Relaxed structures from a DFT study of these cases:
- pentanenitrile adsorbed on amorphous SiO2 with 4.1 OH per nm²
- the reaction O-H* + BuCN → O-(BuCN·H)* (BuCN = pentanenitrile) on amorphous SiO2 with 4.1 OH per nm²

They can include metastable forms and reference structures, such as a clean host or a free molecule. Learned potentials proposed many of the starting structures, and made any amorphous part.

A slab (C5H21NO60Si29), relaxed in r2SCAN+rVV10 with the first 34 atoms held:
116
Lattice="12.0481 0 0 -0.1842 12.0409 0 0 0 30" pbc="T T F"
H 6.495 8.504 6
H 1.397 2.37 6.221
H 5.891 4.253 6.189
H 11.44 11.547 6.236
O 0.269 11.59 6.618
O 0.771 2.226 6.933
O 8.161 3.645 7.092
H 10.634 4.226 7.212
Si 6.606 3.958 7.436
Si 6.571 8.685 7.449
Si 0.771 0.764 7.654
O 7.192 10.182 7.744
H 2.94 4.14 7.884
Si 9.444 3.98 8.027
O 5.941 2.668 8.148
O 7.549 7.546 8.092
O 5.076 8.57 8.086
O 2.237 0.405 8.21
O 6.488 5.182 8.481
O 9.145 0.083 8.704
O 11.695 0.874 8.784
O 9.067 5.368 8.81
O 3.884 10.753 8.875
O 9.703 2.679 8.951
Si 7.654 6.183 8.968
Si 7.948 10.878 9
Si 3.326 0.06 9.346
Si 10.2 1.178 9.301
Si 4.285 9.267 9.312
O 8.806 9.659 9.647
O 2.968 8.441 9.835
O 6.863 11.426 10.101
O 5.329 9.28 10.562
O 2.308 11.819 10.685
Si 3.022 4.293 9.327
O 3.031 5.89 9.449
O 4.471 1.163 9.66
Si 5.368 2.512 9.669
O 4.388 3.744 9.992
O 1.813 3.589 10.15
O 7.32 6.416 10.536
Si 2.852 7.016 10.561
O 6.529 2.616 10.809
O 10.357 1.103 10.901
O 1.398 6.767 11.241
Si 9.194 9.472 11.217
O 11.736 3.288 11.545
O 10.676 10.002 11.51
O 4.127 7.028 11.578
Si 1.303 3.312 11.664
O 9.001 7.957 11.711
Si 7.108 11.491 11.706
O 9.04 3.189 11.76
Si 10.453 2.377 11.908
Si 4.961 8.398 11.909
O 7.973 0.86 12.035
Si 7.615 2.433 12.003
Si 7.658 7.078 11.965
Si 2.005 0.278 12.142
O 8.168 10.352 12.102
O 1.953 1.916 12.223
O 0.33 11.783 12.381
O 6.403 7.985 12.491
O 1.721 4.577 12.631
Si 1.177 6.122 12.717
O 5.864 11.334 12.729
O 3.976 9.26 12.85
Si 11.407 10.585 12.829
O 7.947 6.043 13.167
O 11.721 6.118 13.328
O 2.764 11.625 13.271
O 10.713 1.855 13.4
O 0.197 9.325 13.397
O 7.13 2.76 13.513
O 1.958 7.199 13.661
O 10.337 11.243 13.876
Si 3.369 10.274 13.956
H 3.883 3.522 14.434
Si 1.162 8.45 14.365
Si 5.954 11.284 14.381
Si 10.325 0.72 14.486
H 8.032 10.46 14.583
Si 8.266 6.449 14.724
O 9.73 7.171 14.748
O 8.765 0.972 14.834
Si 11.213 6.557 14.833
Si 7.394 1.861 14.873
O 2.284 9.488 14.877
O 7.13 10.27 14.87
O 4.57 10.686 14.938
O 6.23 0.739 14.95
H 4.021 6.027 15.041
H 7.051 8.323 15.137
O 7.134 7.384 15.366
O 0.177 7.705 15.42
C 2.172 3.217 15.547
C 3.614 3.3 15.472
O 8.382 5.096 15.625
H 4.032 2.318 15.714
N 1.021 3.199 15.65
O 11.285 0.848 15.768
H 11.781 4.543 15.765
O 11.117 5.259 15.801
H 11.8 1.662 15.862
H 9.302 4.927 15.903
H 2.579 5.797 16.012
H 7.583 3.708 16.058
C 3.675 5.785 16.052
O 7.255 2.79 16.164
H 5.241 4.332 16.386
C 4.152 4.389 16.422
H 3.812 7.837 16.741
C 4.158 6.843 17.033
H 5.247 6.87 17.069
H 3.857 4.144 17.446
H 3.783 6.642 18.039

A slab (C5H21NO60Si29), relaxed in r2SCAN+rVV10 with the first 34 atoms held:
116
Lattice="12.0481 0 0 -0.1842 12.0409 0 0 0 30" pbc="T T F"
H 6.495 8.504 6
H 1.397 2.37 6.221
H 5.891 4.253 6.189
H 11.44 11.547 6.236
O 0.269 11.59 6.618
O 0.771 2.226 6.933
O 8.161 3.645 7.092
H 10.634 4.226 7.212
Si 6.606 3.958 7.436
Si 6.571 8.685 7.449
Si 0.771 0.764 7.654
O 7.192 10.182 7.744
H 2.94 4.14 7.884
Si 9.444 3.98 8.027
O 5.941 2.668 8.148
O 7.549 7.546 8.092
O 5.076 8.57 8.086
O 2.237 0.405 8.21
O 6.488 5.182 8.481
O 9.145 0.083 8.704
O 11.695 0.874 8.784
O 9.067 5.368 8.81
O 3.884 10.753 8.875
O 9.703 2.679 8.951
Si 7.654 6.183 8.968
Si 7.948 10.878 9
Si 3.326 0.06 9.346
Si 10.2 1.178 9.301
Si 4.285 9.267 9.312
O 8.806 9.659 9.647
O 2.968 8.441 9.835
O 6.863 11.426 10.101
O 5.329 9.28 10.562
O 2.308 11.819 10.685
Si 3.014 4.292 9.331
O 3.002 5.887 9.468
O 4.47 1.166 9.663
Si 5.367 2.516 9.67
O 4.385 3.749 9.99
O 1.811 3.574 10.154
O 7.319 6.413 10.537
Si 2.848 7.022 10.576
O 6.527 2.627 10.814
O 10.362 1.095 10.899
Si 9.199 9.467 11.214
O 1.409 6.79 11.289
O 10.691 9.976 11.491
O 11.736 3.276 11.56
O 4.134 7.033 11.577
Si 1.301 3.306 11.67
O 9.001 7.953 11.706
Si 7.117 11.492 11.705
O 9.052 3.186 11.762
Si 10.456 2.36 11.915
Si 4.965 8.402 11.911
O 7.984 0.863 12.011
Si 7.624 2.433 11.998
Si 7.657 7.078 11.966
Si 2.006 0.275 12.14
O 8.181 10.357 12.101
O 1.955 1.912 12.234
O 0.333 11.773 12.368
O 6.41 7.996 12.488
O 1.713 4.569 12.637
O 5.878 11.352 12.74
Si 1.187 6.116 12.755
Si 11.439 10.548 12.804
O 3.985 9.265 12.857
O 7.94 6.055 13.178
O 0.264 9.297 13.341
O 2.762 11.627 13.274
O 10.713 1.813 13.401
O 11.727 6.128 13.357
O 7.161 2.742 13.518
H 4.118 4.712 13.733
O 1.983 7.159 13.728
O 10.374 11.181 13.868
Si 3.374 10.279 13.96
H 4.805 6.239 14.263
Si 1.184 8.442 14.373
Si 5.957 11.304 14.393
Si 10.335 0.655 14.466
H 3.679 2.619 14.469
H 5.725 4.745 14.454
C 4.725 5.181 14.511
H 8.028 10.48 14.623
Si 8.25 6.492 14.731
O 9.713 7.22 14.731
O 8.764 0.874 14.786
Si 11.193 6.6 14.845
Si 7.444 1.836 14.867
O 2.296 9.491 14.887
O 7.122 10.28 14.885
O 4.566 10.715 14.942
O 6.238 0.758 14.975
H 7.057 8.38 15.144
O 7.123 7.437 15.364
O 0.156 7.754 15.421
C 3.338 2.591 15.508
C 1.936 2.932 15.538
N 0.829 3.247 15.628
O 8.37 5.151 15.647
O 11.277 0.773 15.764
H 11.713 4.583 15.787
O 11.077 5.328 15.84
H 3.448 1.558 15.851
H 11.674 1.636 15.938
C 4.128 5.003 15.901
H 9.294 5.002 15.932
H 3.104 5.394 15.92
H 7.671 3.711 16.027
O 7.435 2.766 16.162
H 5.168 3.184 16.425
C 4.144 3.56 16.396
H 4.696 5.608 16.613
H 3.753 3.503 17.414

A slab (C5H21NO60Si29), relaxed in r2SCAN+rVV10 with the first 34 atoms held:
116
Lattice="12.0481 0 0 -0.1842 12.0409 0 0 0 30" pbc="T T F"
H 6.495 8.504 6
H 1.397 2.37 6.221
H 5.891 4.253 6.189
H 11.44 11.547 6.236
O 0.269 11.59 6.618
O 0.771 2.226 6.933
O 8.161 3.645 7.092
H 10.634 4.226 7.212
Si 6.606 3.958 7.436
Si 6.571 8.685 7.449
Si 0.771 0.764 7.654
O 7.192 10.182 7.744
H 2.94 4.14 7.884
Si 9.444 3.98 8.027
O 5.941 2.668 8.148
O 7.549 7.546 8.092
O 5.076 8.57 8.086
O 2.237 0.405 8.21
O 6.488 5.182 8.481
O 9.145 0.083 8.704
O 11.695 0.874 8.784
O 9.067 5.368 8.81
O 3.884 10.753 8.875
O 9.703 2.679 8.951
Si 7.654 6.183 8.968
Si 7.948 10.878 9
Si 3.326 0.06 9.346
Si 10.2 1.178 9.301
Si 4.285 9.267 9.312
O 8.806 9.659 9.647
O 2.968 8.441 9.835
O 6.863 11.426 10.101
O 5.329 9.28 10.562
O 2.308 11.819 10.685
Si 3.014 4.292 9.331
O 3.004 5.887 9.468
O 4.47 1.166 9.663
Si 5.366 2.516 9.669
O 4.385 3.748 9.989
O 1.812 3.575 10.155
O 7.317 6.415 10.536
Si 2.849 7.021 10.576
O 6.527 2.626 10.812
O 10.36 1.097 10.9
Si 9.197 9.468 11.214
O 1.409 6.792 11.288
O 10.688 9.979 11.494
O 11.737 3.278 11.561
O 4.133 7.032 11.58
Si 1.303 3.309 11.673
O 8.999 7.954 11.708
Si 7.115 11.492 11.705
O 9.049 3.186 11.764
Si 10.455 2.364 11.914
Si 4.964 8.402 11.911
O 7.979 0.864 12.018
Si 7.62 2.435 11.999
Si 7.655 7.078 11.964
Si 2.003 0.277 12.139
O 8.179 10.357 12.101
O 1.954 1.913 12.233
O 0.329 11.777 12.366
O 6.409 7.997 12.488
O 1.718 4.572 12.636
O 5.874 11.348 12.738
Si 1.188 6.117 12.753
Si 11.435 10.553 12.806
O 3.982 9.267 12.854
O 7.935 6.048 13.171
O 11.725 6.131 13.349
O 0.26 9.304 13.345
O 2.756 11.626 13.274
O 10.711 1.819 13.401
O 7.151 2.75 13.517
O 1.98 7.161 13.728
O 10.371 11.189 13.871
Si 3.369 10.278 13.958
Si 1.18 8.443 14.372
Si 5.953 11.301 14.389
Si 10.33 0.663 14.466
H 3.748 2.39 14.63
H 8.024 10.478 14.629
Si 8.248 6.48 14.724
O 9.709 7.21 14.727
O 8.761 0.89 14.791
Si 11.192 6.596 14.838
Si 7.434 1.842 14.865
O 2.292 9.492 14.887
O 7.115 10.276 14.884
O 4.561 10.716 14.94
O 6.235 0.756 14.969
H 7.044 8.363 15.122
H 5.064 4.472 15.342
O 7.115 7.423 15.351
O 0.149 7.754 15.417
C 3.3 2.31 15.625
C 1.953 2.833 15.57
N 0.886 3.272 15.601
O 8.369 5.14 15.641
O 11.277 0.783 15.763
H 11.739 4.588 15.767
O 11.085 5.317 15.826
H 3.236 1.244 15.862
H 11.663 1.649 15.942
H 9.293 4.985 15.921
H 7.642 3.713 16.028
H 3.526 5.026 15.98
O 7.407 2.769 16.163
C 4.45 4.5 16.25
C 4.13 3.073 16.673
H 5.056 2.518 16.827
H 5.462 6.262 17.012
C 5.175 5.266 17.348
H 3.589 3.072 17.624
H 6.084 4.741 17.65
H 4.542 5.368 18.232

A slab (C5H21NO60Si29), relaxed in r2SCAN+rVV10 with the first 34 atoms held:
116
Lattice="12.0481 0 0 -0.1842 12.0409 0 0 0 30" pbc="T T F"
H 6.495 8.504 6
H 1.397 2.37 6.221
H 5.891 4.253 6.189
H 11.44 11.547 6.236
O 0.269 11.59 6.618
O 0.771 2.226 6.933
O 8.161 3.645 7.092
H 10.634 4.226 7.212
Si 6.606 3.958 7.436
Si 6.571 8.685 7.449
Si 0.771 0.764 7.654
O 7.192 10.182 7.744
H 2.94 4.14 7.884
Si 9.444 3.98 8.027
O 5.941 2.668 8.148
O 7.549 7.546 8.092
O 5.076 8.57 8.086
O 2.237 0.405 8.21
O 6.488 5.182 8.481
O 9.145 0.083 8.704
O 11.695 0.874 8.784
O 9.067 5.368 8.81
O 3.884 10.753 8.875
O 9.703 2.679 8.951
Si 7.654 6.183 8.968
Si 7.948 10.878 9
Si 3.326 0.06 9.346
Si 10.2 1.178 9.301
Si 4.285 9.267 9.312
O 8.806 9.659 9.647
O 2.968 8.441 9.835
O 6.863 11.426 10.101
O 5.329 9.28 10.562
O 2.308 11.819 10.685
Si 3.018 4.296 9.329
O 3.028 5.892 9.455
O 4.473 1.162 9.66
Si 5.368 2.513 9.669
O 4.382 3.742 9.993
O 1.802 3.602 10.149
O 7.325 6.424 10.535
Si 2.856 7.019 10.568
O 6.535 2.624 10.804
O 10.362 1.104 10.903
Si 9.201 9.478 11.213
O 1.408 6.776 11.263
O 10.682 10.018 11.488
O 11.73 3.294 11.561
O 4.135 7.028 11.581
Si 1.299 3.315 11.664
O 9.008 7.965 11.717
Si 7.107 11.49 11.706
O 9.044 3.179 11.791
Si 10.458 2.367 11.922
Si 4.963 8.404 11.915
O 7.969 0.861 12.031
Si 7.609 2.432 12.009
Si 7.664 7.085 11.965
Si 2.023 0.28 12.145
O 8.177 10.358 12.103
O 1.941 1.915 12.204
O 0.363 11.753 12.415
O 6.407 7.986 12.497
O 1.718 4.574 12.639
Si 1.192 6.124 12.737
O 5.869 11.319 12.729
Si 11.419 10.56 12.821
O 3.969 9.257 12.851
O 7.962 6.04 13.155
O 2.82 11.654 13.248
O 10.745 1.826 13.41
O 11.739 6.117 13.361
O 0.16 9.261 13.37
O 7.105 2.756 13.512
O 1.976 7.191 13.694
O 10.349 11.22 13.875
Si 3.377 10.29 13.953
H 3.63 3.059 14.203
H 4.551 5.462 14.301
Si 1.171 8.459 14.364
H 7.997 10.35 14.43
Si 5.956 11.262 14.384
Si 10.3 0.697 14.472
Si 8.287 6.407 14.718
O 8.747 0.974 14.804
O 9.739 7.149 14.763
O 2.224 9.571 14.833
Si 7.366 1.854 14.869
Si 11.237 6.583 14.855
O 7.137 10.244 14.854
O 4.572 10.679 14.942
O 6.228 0.716 14.953
H 1.304 2.62 15.005
H 6.987 8.226 15.198
H 2.302 1.198 15.282
C 3.412 3.07 15.276
H 2.333 4.934 15.302
C 4.428 5.402 15.387
O 7.146 7.293 15.402
O 0.189 7.732 15.439
C 2.168 2.244 15.562
O 8.428 5.026 15.57
C 3.238 4.504 15.748
O 11.241 0.92 15.768
H 4.281 2.629 15.776
H 5.354 4.984 15.795
H 9.331 4.868 15.893
O 11.158 5.295 15.856
C 4.249 6.739 15.918
H 11.934 4.761 16.041
H 7.58 3.68 16.067
O 7.239 2.769 16.171
N 4.046 7.778 16.377
H 11.216 0.281 16.482
H 1.913 2.269 16.625
H 3.094 4.524 16.832

A slab (C5H21NO60Si29), relaxed in r2SCAN+rVV10 with the first 34 atoms held:
116
Lattice="12.0481 0 0 -0.1842 12.0409 0 0 0 30" pbc="T T F"
H 6.495 8.504 6
H 1.397 2.37 6.221
H 5.891 4.253 6.189
H 11.44 11.547 6.236
O 0.269 11.59 6.618
O 0.771 2.226 6.933
O 8.161 3.645 7.092
H 10.634 4.226 7.212
Si 6.606 3.958 7.436
Si 6.571 8.685 7.449
Si 0.771 0.764 7.654
O 7.192 10.182 7.744
H 2.94 4.14 7.884
Si 9.444 3.98 8.027
O 5.941 2.668 8.148
O 7.549 7.546 8.092
O 5.076 8.57 8.086
O 2.237 0.405 8.21
O 6.488 5.182 8.481
O 9.145 0.083 8.704
O 11.695 0.874 8.784
O 9.067 5.368 8.81
O 3.884 10.753 8.875
O 9.703 2.679 8.951
Si 7.654 6.183 8.968
Si 7.948 10.878 9
Si 3.326 0.06 9.346
Si 10.2 1.178 9.301
Si 4.285 9.267 9.312
O 8.806 9.659 9.647
O 2.968 8.441 9.835
O 6.863 11.426 10.101
O 5.329 9.28 10.562
O 2.308 11.819 10.685
Si 3.023 4.294 9.327
O 3.037 5.891 9.447
O 4.471 1.163 9.66
Si 5.369 2.511 9.669
O 4.388 3.743 9.993
O 1.813 3.592 10.15
O 7.32 6.416 10.536
Si 2.853 7.015 10.56
O 6.53 2.615 10.808
O 10.357 1.103 10.901
O 1.398 6.763 11.238
Si 9.194 9.472 11.217
O 11.736 3.288 11.545
O 10.676 10.002 11.508
O 4.126 7.028 11.58
Si 1.303 3.313 11.665
O 9.001 7.957 11.712
Si 7.107 11.492 11.705
O 9.041 3.188 11.761
Si 10.454 2.376 11.909
Si 4.961 8.399 11.91
O 7.973 0.86 12.038
Si 7.616 2.433 12.004
Si 7.658 7.078 11.965
Si 2.005 0.279 12.142
O 8.167 10.352 12.102
O 1.954 1.917 12.223
O 0.329 11.785 12.38
O 6.404 7.985 12.491
O 1.721 4.577 12.633
Si 1.177 6.123 12.716
O 5.862 11.335 12.727
Si 11.405 10.587 12.827
O 3.977 9.261 12.851
O 7.947 6.043 13.167
O 11.721 6.117 13.328
O 2.763 11.626 13.271
O 10.716 1.854 13.4
O 0.196 9.329 13.397
O 7.129 2.762 13.513
O 1.956 7.204 13.656
O 10.332 11.243 13.871
Si 3.369 10.275 13.957
H 3.847 3.504 14.384
Si 1.16 8.452 14.364
Si 5.954 11.284 14.378
Si 10.325 0.719 14.485
H 8.025 10.438 14.538
Si 8.266 6.449 14.723
O 9.73 7.172 14.746
O 8.768 0.98 14.836
Si 11.213 6.558 14.832
O 6.232 0.739 14.948
Si 7.394 1.863 14.873
O 2.283 9.49 14.877
O 7.132 10.27 14.861
O 4.57 10.689 14.938
H 3.991 6.017 14.987
H 7.05 8.323 15.135
C 3.6 3.286 15.428
O 7.134 7.385 15.364
O 0.177 7.706 15.418
C 2.16 3.204 15.532
O 8.381 5.097 15.625
H 4.024 2.305 15.665
N 1.012 3.191 15.66
O 11.289 0.835 15.765
H 11.778 4.545 15.772
O 11.116 5.262 15.803
H 11.795 1.653 15.873
H 9.301 4.929 15.905
H 2.565 5.775 15.978
C 3.662 5.771 16.003
H 7.58 3.707 16.062
O 7.252 2.789 16.165
H 5.243 4.327 16.303
C 4.154 4.378 16.364
H 3.8 7.825 16.686
C 4.148 6.832 16.979
H 5.237 6.861 17.011
H 3.885 4.133 17.395
H 3.778 6.633 17.987

A slab (C5H21NO60Si29), relaxed in r2SCAN+rVV10 with the first 34 atoms held:
116
Lattice="12.0481 0 0 -0.1842 12.0409 0 0 0 30" pbc="T T F"
H 6.495 8.504 6
H 1.397 2.37 6.221
H 5.891 4.253 6.189
H 11.44 11.547 6.236
O 0.269 11.59 6.618
O 0.771 2.226 6.933
O 8.161 3.645 7.092
H 10.634 4.226 7.212
Si 6.606 3.958 7.436
Si 6.571 8.685 7.449
Si 0.771 0.764 7.654
O 7.192 10.182 7.744
H 2.94 4.14 7.884
Si 9.444 3.98 8.027
O 5.941 2.668 8.148
O 7.549 7.546 8.092
O 5.076 8.57 8.086
O 2.237 0.405 8.21
O 6.488 5.182 8.481
O 9.145 0.083 8.704
O 11.695 0.874 8.784
O 9.067 5.368 8.81
O 3.884 10.753 8.875
O 9.703 2.679 8.951
Si 7.654 6.183 8.968
Si 7.948 10.878 9
Si 3.326 0.06 9.346
Si 10.2 1.178 9.301
Si 4.285 9.267 9.312
O 8.806 9.659 9.647
O 2.968 8.441 9.835
O 6.863 11.426 10.101
O 5.329 9.28 10.562
O 2.308 11.819 10.685
Si 3.016 4.293 9.331
O 2.998 5.888 9.465
O 4.468 1.167 9.662
Si 5.368 2.515 9.671
O 4.388 3.751 9.99
O 1.813 3.577 10.154
O 7.32 6.411 10.538
Si 2.843 7.021 10.574
O 6.528 2.615 10.816
O 10.36 1.094 10.9
Si 9.202 9.465 11.212
O 1.406 6.782 11.294
O 11.729 3.283 11.546
O 10.691 9.977 11.497
O 4.134 7.032 11.568
Si 1.295 3.307 11.666
O 9.005 7.951 11.701
Si 7.116 11.486 11.704
O 9.048 3.178 11.768
Si 10.457 2.361 11.915
Si 4.966 8.398 11.908
O 7.982 0.854 12.033
Si 7.621 2.426 12.005
Si 7.661 7.078 11.966
Si 2.006 0.272 12.142
O 8.181 10.351 12.099
O 1.935 1.907 12.225
O 0.338 11.76 12.38
O 6.41 7.993 12.486
O 1.705 4.562 12.644
O 5.875 11.334 12.732
Si 1.186 6.113 12.764
Si 11.428 10.55 12.816
O 3.981 9.26 12.851
O 7.952 6.061 13.179
H 4.318 5.221 13.343
O 2.772 11.631 13.275
O 10.736 1.821 13.4
O 11.736 6.111 13.391
O 0.235 9.296 13.372
O 7.155 2.743 13.522
O 1.983 7.169 13.723
O 10.352 11.201 13.862
H 3.318 3.014 14.041
Si 3.38 10.277 13.956
H 5.811 4.851 14.191
C 4.818 5.287 14.311
Si 1.182 8.444 14.383
Si 5.974 11.279 14.381
Si 10.347 0.674 14.475
H 8.046 10.436 14.548
H 4.936 6.34 14.563
Si 8.26 6.496 14.734
O 9.728 7.215 14.736
O 8.8 0.964 14.845
H 4.819 2.608 14.848
Si 7.433 1.855 14.884
Si 11.204 6.592 14.877
O 2.295 9.499 14.882
O 7.15 10.261 14.859
O 4.581 10.698 14.937
O 6.277 0.723 14.97
C 3.852 3.083 14.99
H 7.093 8.402 15.144
C 4.037 4.541 15.378
O 7.149 7.459 15.366
O 0.176 7.743 15.444
H 3.059 5.016 15.524
O 8.355 5.148 15.642
O 11.328 0.728 15.749
H 3.016 1.209 15.748
O 11.049 5.347 15.894
C 3.104 2.257 16.048
H 7.568 3.729 16.048
H 11.712 4.642 16.048
H 9.269 5 15.956
H 11.569 1.59 16.111
C 1.773 2.787 16.234
O 7.298 2.793 16.167
N 0.722 3.255 16.319
H 4.561 4.6 16.338
H 3.63 2.282 17.007

A slab (C5H21NO60Si29), relaxed in r2SCAN+rVV10 with the first 34 atoms held:
116
Lattice="12.0481 0 0 -0.1842 12.0409 0 0 0 30" pbc="T T F"
H 6.495 8.504 6
H 1.397 2.37 6.221
H 5.891 4.253 6.189
H 11.44 11.547 6.236
O 0.269 11.59 6.618
O 0.771 2.226 6.933
O 8.161 3.645 7.092
H 10.634 4.226 7.212
Si 6.606 3.958 7.436
Si 6.571 8.685 7.449
Si 0.771 0.764 7.654
O 7.192 10.182 7.744
H 2.94 4.14 7.884
Si 9.444 3.98 8.027
O 5.941 2.668 8.148
O 7.549 7.546 8.092
O 5.076 8.57 8.086
O 2.237 0.405 8.21
O 6.488 5.182 8.481
O 9.145 0.083 8.704
O 11.695 0.874 8.784
O 9.067 5.368 8.81
O 3.884 10.753 8.875
O 9.703 2.679 8.951
Si 7.654 6.183 8.968
Si 7.948 10.878 9.001
Si 3.326 0.06 9.347
Si 10.2 1.178 9.301
Si 4.285 9.267 9.312
O 8.806 9.659 9.647
O 2.968 8.441 9.835
O 6.863 11.426 10.101
O 5.329 9.28 10.562
O 2.308 11.819 10.685
Si 2.999 4.294 9.331
O 2.989 5.89 9.462
O 4.474 1.166 9.665
Si 5.358 2.524 9.668
O 4.373 3.752 9.985
O 1.796 3.579 10.154
O 7.324 6.427 10.534
Si 2.846 7.02 10.577
O 6.519 2.659 10.817
O 10.327 1.082 10.904
Si 9.209 9.476 11.212
O 1.412 6.792 11.299
O 10.702 9.983 11.477
O 11.731 3.241 11.567
O 4.142 7.022 11.567
Si 1.3 3.298 11.676
O 9 7.97 11.721
Si 7.105 11.483 11.702
O 9.047 3.17 11.798
Si 10.453 2.334 11.933
Si 4.96 8.397 11.908
O 7.91 0.875 12.047
Si 7.601 2.453 12.007
Si 7.657 7.088 11.966
Si 2.018 0.278 12.143
O 8.21 10.389 12.103
O 1.968 1.91 12.224
O 0.338 11.785 12.352
O 6.409 8.008 12.488
O 1.693 4.562 12.64
O 5.864 11.276 12.72
Si 1.173 6.106 12.758
O 3.957 9.243 12.847
Si 11.47 10.542 12.783
O 7.938 6.049 13.159
O 11.7 6.139 13.332
O 0.303 9.29 13.289
O 2.763 11.609 13.271
O 10.715 1.774 13.416
O 7.141 2.771 13.545
O 1.964 7.136 13.749
O 10.433 11.159 13.886
Si 3.354 10.255 13.958
Si 1.173 8.434 14.365
Si 5.935 11.244 14.367
Si 10.337 0.617 14.479
H 8.014 10.424 14.528
O 8.741 0.819 14.73
Si 8.226 6.436 14.733
Si 7.421 1.757 14.793
Si 11.218 6.562 14.848
O 9.709 7.106 14.798
O 6.2 0.719 14.91
O 2.28 9.479 14.895
O 7.131 10.269 14.885
O 4.562 10.655 14.94
H 7.057 8.362 15.105
O 7.12 7.426 15.345
O 0.108 7.795 15.402
O 8.333 5.107 15.628
H 7.627 4.459 15.721
O 11.169 0.742 15.846
O 11.424 5.237 15.758
O 7.515 2.637 16.167
H 10.917 1.45 16.461
H 9.649 3.626 16.499
H 11.36 5.315 16.712
C 8.484 2.28 17.119
N 9.594 2.874 17.191
H 8.007 0.253 17.314
H 4.908 11.308 17.734
H 5.974 1.631 17.926
H 6.527 10.622 17.86
C 8.071 1.13 17.969
C 5.676 10.984 18.44
H 8.864 0.941 18.693
C 6.722 1.334 18.667
H 5.281 10.129 18.99
C 6.243 0.075 19.387
H 6.814 2.161 19.377
H 5.375 0.34 19.997
H 6.831 11.778 20.085
